Relaxed structures from a DFT study of cyclo[CH2CH2CH2CH2CH2CH2CH2CH] adsorbed on Si-terminated IrSi(011) (axes b < a < c)

They can include metastable forms and reference structures, such as a clean host or a free molecule. Learned potentials proposed many of the starting structures, and made any amorphous part.

A slab (C8H15Ir48Si48), relaxed in rev-vdW-DF2 with the first 48 atoms held:
119
Lattice="13.176 0 0 -5.5698 11.9409 0 0 0 27.5" pbc="T T F"
Si 6.923 2.416 6
Si -0.296 2.818 6
Si 2.237 5.401 6
Si 8.194 5.803 6
Si -2.449 8.386 6
Si 3.507 8.788 6
Si 6.04 11.371 6
Si -1.179 11.774 6
Ir 0.398 0.6 6.788
Ir 4.62 2.107 6.788
Ir 8.888 3.585 6.788
Ir -0.066 5.092 6.788
Ir 4.201 6.571 6.788
Ir 8.423 8.078 6.788
Ir -0.485 9.556 6.788
Ir 3.737 11.063 6.788
Ir 6.696 0.194 7.05
Ir 10.963 1.672 7.05
Ir 2.009 3.179 7.05
Ir 6.277 4.657 7.05
Ir -2.677 6.164 7.05
Ir 1.59 7.643 7.05
Ir 5.812 9.15 7.05
Ir -3.096 10.628 7.05
Si 2.703 0.961 7.837
Si 8.66 1.364 7.837
Si 11.193 3.947 7.837
Si 3.973 4.349 7.837
Si 6.506 6.932 7.837
Si -0.713 7.334 7.837
Si 1.82 9.917 7.837
Si 7.777 10.319 7.837
Si 12.434 0.724 8.916
Si 5.215 1.126 8.916
Si 7.747 3.709 8.916
Si 0.528 4.111 8.916
Si 3.061 6.694 8.916
Si 9.018 7.096 8.916
Si -1.625 9.68 8.916
Si 4.331 10.082 8.916
Ir 10.131 0.415 9.704
Ir 1.222 1.894 9.704
Ir 5.444 3.401 9.704
Ir 9.712 4.879 9.704
Ir 0.758 6.386 9.704
Ir 5.025 7.864 9.704
Ir -3.929 9.371 9.704
Ir 0.339 10.849 9.704
Ir 7.525 1.503 9.914
Ir -1.381 2.969 9.903
Ir 2.836 4.494 9.904
Ir 7.112 5.963 9.912
Ir -1.854 7.472 9.905
Ir 2.431 8.946 9.889
Ir 6.64 10.46 9.914
Ir -2.258 11.932 9.91
Si 3.515 2.275 10.736
Si 9.501 2.652 10.75
Si -1.161 5.254 10.738
Si 4.814 5.639 10.738
Si 7.309 8.245 10.747
Si 0.136 8.619 10.716
Si 2.626 11.225 10.748
Si -4.556 11.609 10.743
Si 0.102 2.149 11.88
Si 6.146 2.499 11.884
Si 8.593 5.139 11.882
Si 1.405 5.511 11.928
Si 3.924 8.128 11.875
Si -3.246 8.464 11.874
Si -0.769 11.098 11.887
Si 5.255 11.464 11.887
Ir -2.511 6.251 12.543
Ir 1.614 7.841 12.516
Ir 6.842 0.282 12.604
Ir 10.974 1.863 12.595
Ir 2.164 3.279 12.562
Ir 6.287 4.846 12.584
Ir 5.966 9.253 12.608
Ir -3.077 10.808 12.58
Ir -1.012 8.819 12.748
Ir 4.201 1.352 12.801
Ir 8.372 2.897 12.814
Ir -0.491 4.336 12.786
Ir 3.673 5.877 12.794
Ir 8 7.325 12.809
Ir 3.316 10.31 12.812
Ir 7.495 11.849 12.807
Si 9.096 0.652 13.413
Si 1.869 1.067 13.404
Si 4.408 3.641 13.401
Si 10.349 4.067 13.414
Si 5.656 7.032 13.416
Si 8.222 9.609 13.416
Si 0.967 9.98 13.41
Si -0.271 6.631 13.65
H -0.179 3.792 14.98
C -0.082 6.668 15.563
H 1.588 5.324 15.712
H -2.27 6.546 15.731
H 0.632 7.502 15.711
H -1.604 8.156 15.82
H 10.914 4.459 16.045
C -0.118 4.082 16.062
C 0.589 5.43 16.174
C -1.433 7.12 16.164
H 0.542 3.314 16.508
H 11.391 2.883 16.651
C -1.511 3.95 16.681
H 0.785 5.637 17.242
C -1.528 7.075 17.705
H 9.892 5.836 17.822
H -2.064 7.977 18.041
C -1.639 4.478 18.126
H -0.521 7.145 18.153
C -2.277 5.865 18.279
H -0.647 4.469 18.613
H 10.918 3.772 18.703
H -2.439 6.045 19.355

A slab (C8H15Ir48Si48), relaxed in rev-vdW-DF2 with the first 48 atoms held:
119
Lattice="13.176 0 0 -5.5698 11.9409 0 0 0 27.5" pbc="T T F"
Si 6.923 2.416 6
Si -0.296 2.818 6
Si 2.237 5.401 6
Si 8.194 5.803 6
Si -2.449 8.386 6
Si 3.507 8.788 6
Si 6.04 11.371 6
Si -1.179 11.774 6
Ir 0.398 0.6 6.788
Ir 4.62 2.107 6.788
Ir 8.888 3.585 6.788
Ir -0.066 5.092 6.788
Ir 4.201 6.571 6.788
Ir 8.423 8.078 6.788
Ir -0.485 9.556 6.788
Ir 3.737 11.063 6.788
Ir 6.696 0.194 7.05
Ir 10.963 1.672 7.05
Ir 2.009 3.179 7.05
Ir 6.277 4.657 7.05
Ir -2.677 6.164 7.05
Ir 1.59 7.643 7.05
Ir 5.812 9.15 7.05
Ir -3.096 10.628 7.05
Si 2.703 0.961 7.837
Si 8.66 1.364 7.837
Si 11.193 3.947 7.837
Si 3.973 4.349 7.837
Si 6.506 6.932 7.837
Si -0.713 7.334 7.837
Si 1.82 9.917 7.837
Si 7.777 10.319 7.837
Si 12.434 0.724 8.916
Si 5.215 1.126 8.916
Si 7.747 3.709 8.916
Si 0.528 4.111 8.916
Si 3.061 6.694 8.916
Si 9.018 7.096 8.916
Si -1.625 9.68 8.916
Si 4.331 10.082 8.916
Ir 10.131 0.415 9.704
Ir 1.222 1.894 9.704
Ir 5.444 3.401 9.704
Ir 9.712 4.879 9.704
Ir 0.758 6.386 9.704
Ir 5.025 7.864 9.704
Ir -3.929 9.371 9.704
Ir 0.339 10.849 9.704
Ir 7.522 1.502 9.895
Ir -1.377 2.978 9.914
Ir 2.838 4.487 9.912
Ir 7.114 5.962 9.913
Ir -1.854 7.469 9.905
Ir 2.428 8.938 9.894
Ir 6.64 10.461 9.909
Ir -2.255 11.933 9.907
Si 3.517 2.269 10.74
Si 9.504 2.648 10.746
Si 4.822 5.634 10.745
Si 7.315 8.243 10.744
Si 0.131 8.632 10.72
Si 2.628 11.221 10.733
Si -4.552 11.61 10.738
Si -1.17 5.254 10.751
Si 0.111 2.154 11.885
Si 6.151 2.507 11.876
Si 8.608 5.136 11.886
Si 1.466 5.485 11.884
Si 3.918 8.113 11.871
Si -3.236 8.465 11.877
Si -0.722 11.07 11.932
Si 5.253 11.457 11.887
Ir 6.867 0.294 12.542
Ir 1.597 7.838 12.522
Ir 10.982 1.848 12.601
Ir 2.177 3.273 12.587
Ir 6.302 4.842 12.602
Ir -2.51 6.257 12.594
Ir 5.973 9.248 12.584
Ir -3.068 10.809 12.57
Ir -1.002 8.848 12.748
Ir 4.215 1.339 12.797
Ir 8.383 2.893 12.809
Ir -0.469 4.341 12.819
Ir 3.698 5.877 12.807
Ir 8.009 7.324 12.809
Ir 3.296 10.283 12.779
Ir 7.499 11.846 12.803
Si 9.078 0.638 13.406
Si 1.879 1.058 13.4
Si 4.424 3.626 13.415
Si 10.363 4.046 13.41
Si -0.252 6.637 13.409
Si 5.674 7.039 13.414
Si 8.227 9.611 13.41
Si 0.981 9.998 13.665
H 3.639 9.712 15.005
C 0.813 10.113 15.585
H 0.59 7.936 15.699
H 0.079 10.937 15.698
H -0.899 8.848 15.839
H 2.67 7.666 15.888
H 2.337 11.599 15.896
C 3.354 9.721 16.089
C 0.156 8.84 16.165
C 2.106 10.583 16.267
H 4.303 7.853 16.497
C 3.285 8.272 16.576
H 4.197 10.229 16.592
H 1.909 10.715 17.346
H 1.168 6.728 17.671
C 0.221 8.658 17.695
C 2.781 8.11 18.026
H -0.746 8.246 18.029
C 1.312 7.696 18.187
H 0.315 9.635 18.201
H 3.388 7.338 18.526
H 2.969 9.042 18.589
H 1.133 7.496 19.257

A slab (C8H15Ir48Si48), relaxed in rev-vdW-DF2 with the first 48 atoms held:
119
Lattice="13.176 0 0 -5.5698 11.9409 0 0 0 27.5" pbc="T T F"
Si 6.923 2.416 6
Si -0.296 2.818 6
Si 2.237 5.401 6
Si 8.194 5.803 6
Si -2.449 8.386 6
Si 3.507 8.788 6
Si 6.04 11.371 6
Si -1.179 11.774 6
Ir 0.398 0.6 6.788
Ir 4.62 2.107 6.788
Ir 8.888 3.585 6.788
Ir -0.066 5.092 6.788
Ir 4.201 6.571 6.788
Ir 8.423 8.078 6.788
Ir -0.485 9.556 6.788
Ir 3.737 11.063 6.788
Ir 6.696 0.194 7.05
Ir 10.963 1.672 7.05
Ir 2.009 3.179 7.05
Ir 6.277 4.657 7.05
Ir -2.677 6.164 7.05
Ir 1.59 7.643 7.05
Ir 5.812 9.15 7.05
Ir -3.096 10.628 7.05
Si 2.703 0.961 7.837
Si 8.66 1.364 7.837
Si 11.193 3.947 7.837
Si 3.973 4.349 7.837
Si 6.506 6.932 7.837
Si -0.713 7.334 7.837
Si 1.82 9.917 7.837
Si 7.777 10.319 7.837
Si 12.434 0.724 8.916
Si 5.215 1.126 8.916
Si 7.747 3.709 8.916
Si 0.528 4.111 8.916
Si 3.061 6.694 8.916
Si 9.018 7.096 8.916
Si -1.625 9.68 8.916
Si 4.331 10.082 8.916
Ir 10.131 0.415 9.704
Ir 1.222 1.894 9.704
Ir 5.444 3.401 9.704
Ir 9.712 4.879 9.704
Ir 0.758 6.386 9.704
Ir 5.025 7.864 9.704
Ir -3.929 9.371 9.704
Ir 0.339 10.849 9.704
Ir 7.523 1.504 9.914
Ir -1.374 2.976 9.911
Ir 2.838 4.486 9.913
Ir 7.111 5.957 9.904
Ir -1.852 7.477 9.907
Ir 2.426 8.948 9.912
Ir 6.635 10.457 9.905
Ir -2.256 11.931 9.887
Si 3.51 2.267 10.749
Si 9.505 2.652 10.743
Si -1.173 5.26 10.739
Si 4.814 5.639 10.745
Si 7.323 8.245 10.738
Si 0.13 8.623 10.736
Si 2.625 11.23 10.748
Si -4.554 11.606 10.718
Si 0.115 2.138 11.889
Si 6.14 2.502 11.887
Si 8.597 5.128 11.879
Si 1.46 5.483 11.883
Si 3.913 8.127 11.884
Si -3.28 8.496 11.924
Si -0.762 11.114 11.873
Si 5.251 11.448 11.878
Ir -3.073 10.829 12.507
Ir 6.851 0.294 12.61
Ir 10.984 1.852 12.581
Ir 2.158 3.266 12.601
Ir 6.289 4.844 12.582
Ir -2.522 6.264 12.574
Ir 1.605 7.829 12.584
Ir 5.989 9.238 12.564
Ir 4.201 1.353 12.814
Ir 8.38 2.891 12.806
Ir -0.484 4.336 12.802
Ir 3.688 5.881 12.811
Ir 8.004 7.313 12.77
Ir -1.008 8.862 12.786
Ir 3.317 10.31 12.81
Ir 7.484 11.804 12.76
Si 9.107 0.653 13.415
Si 1.854 1.025 13.413
Si 4.412 3.636 13.41
Si 10.359 4.051 13.411
Si -0.274 6.624 13.4
Si 5.67 7.046 13.404
Si 0.973 10.016 13.415
Si 8.22 9.606 13.663
H -2.534 9.699 15.19
H 8.222 6.912 15.332
H -3.068 8.057 15.473
C 8.527 9.537 15.567
H 6.458 8.987 15.826
C -3.203 9.093 15.832
H -4.752 10.599 15.871
H 6.622 6.721 16.037
C 7.609 7.188 16.219
C 7.431 8.717 16.275
H -2.854 6.578 17.066
H -1.6 8.989 17.227
H 8.12 5.415 17.308
H 7.356 9.035 17.328
C -2.681 9.215 17.267
C 8.187 6.505 17.467
H -2.76 10.266 17.597
C 9.625 6.842 17.882
H 7.519 6.731 18.319
C -3.317 8.3 18.328
H 9.882 6.169 18.716
H 8.908 8.726 18.683
H -2.651 8.308 19.206

A slab (C8H15Ir48Si48), relaxed in rev-vdW-DF2 with the first 48 atoms held:
119
Lattice="13.176 0 0 -5.5698 11.9409 0 0 0 27.5" pbc="T T F"
Si 6.923 2.416 6
Si -0.296 2.818 6
Si 2.237 5.401 6
Si 8.194 5.803 6
Si -2.449 8.386 6
Si 3.507 8.788 6
Si 6.04 11.371 6
Si -1.179 11.774 6
Ir 0.398 0.6 6.788
Ir 4.62 2.107 6.788
Ir 8.888 3.585 6.788
Ir -0.066 5.092 6.788
Ir 4.201 6.571 6.788
Ir 8.423 8.078 6.788
Ir -0.485 9.556 6.788
Ir 3.737 11.063 6.788
Ir 6.696 0.194 7.05
Ir 10.963 1.672 7.05
Ir 2.009 3.179 7.05
Ir 6.277 4.657 7.05
Ir -2.677 6.164 7.05
Ir 1.59 7.643 7.05
Ir 5.812 9.15 7.05
Ir -3.096 10.628 7.05
Si 2.703 0.961 7.837
Si 8.66 1.364 7.837
Si 11.193 3.947 7.837
Si 3.973 4.349 7.837
Si 6.506 6.932 7.837
Si -0.713 7.334 7.837
Si 1.82 9.917 7.837
Si 7.777 10.319 7.837
Si 12.434 0.724 8.916
Si 5.215 1.126 8.916
Si 7.747 3.709 8.916
Si 0.528 4.111 8.916
Si 3.061 6.694 8.916
Si 9.018 7.096 8.916
Si -1.625 9.68 8.916
Si 4.331 10.082 8.916
Ir 10.131 0.415 9.704
Ir 1.222 1.894 9.704
Ir 5.444 3.401 9.704
Ir 9.712 4.879 9.704
Ir 0.758 6.386 9.704
Ir 5.025 7.864 9.704
Ir -3.929 9.371 9.704
Ir 0.339 10.849 9.704
Ir 7.522 1.504 9.91
Ir -1.371 2.975 9.905
Ir 2.836 4.491 9.893
Ir 7.112 5.962 9.913
Ir -1.847 7.473 9.912
Ir 2.428 8.947 9.913
Ir 6.636 10.453 9.904
Ir -2.26 11.927 9.905
Si 3.506 2.274 10.722
Si 9.505 2.655 10.732
Si -1.168 5.253 10.739
Si 4.817 5.633 10.748
Si 7.32 8.239 10.747
Si 0.137 8.619 10.745
Si 2.631 11.227 10.745
Si -4.561 11.617 10.741
Si 0.161 2.115 11.926
Si 6.137 2.501 11.886
Si 8.597 5.137 11.882
Si 1.465 5.495 11.876
Si 3.921 8.117 11.886
Si -3.22 8.472 11.881
Si -0.772 11.092 11.874
Si 5.266 11.45 11.879
Ir 2.182 3.281 12.532
Ir 6.854 0.29 12.583
Ir 10.987 1.856 12.557
Ir 6.295 4.831 12.601
Ir -2.513 6.258 12.586
Ir 1.617 7.826 12.604
Ir 5.981 9.243 12.588
Ir -3.089 10.824 12.553
Ir 4.178 1.324 12.756
Ir 8.38 2.885 12.798
Ir -0.473 4.329 12.795
Ir 3.698 5.873 12.812
Ir 8.017 7.322 12.813
Ir -0.989 8.86 12.807
Ir 3.327 10.31 12.809
Ir 7.498 11.846 12.786
Si 9.111 0.654 13.409
Si 4.397 3.607 13.411
Si 10.358 4.046 13.392
Si -0.265 6.615 13.411
Si 5.676 7.029 13.411
Si 8.239 9.61 13.404
Si 0.99 10.022 13.412
Si 1.882 1.052 13.681
H -0.495 2.153 15.129
H 12.646 0.115 15.226
H -0.23 3.837 15.523
C 1.908 1.178 15.61
H 1.976 3.325 15.593
H 3.007 1.166 15.777
C -0.101 2.811 15.919
H -3.665 10.996 15.901
H 7.283 10.511 16.028
C 1.402 2.541 16.117
C 7.445 11.594 16.169
C -4.219 11.861 16.305
H 11.14 2.74 16.876
H 11.07 0.069 17.014
H 1.668 2.644 17.186
C -0.972 2.684 17.175
C 12.123 0.084 17.349
H -3.949 11.903 17.377
H -0.791 3.562 17.82
C 12.426 1.427 18.018
H 6.631 11.245 18.127
H 0.286 1.419 18.397
H 11.791 1.503 18.917
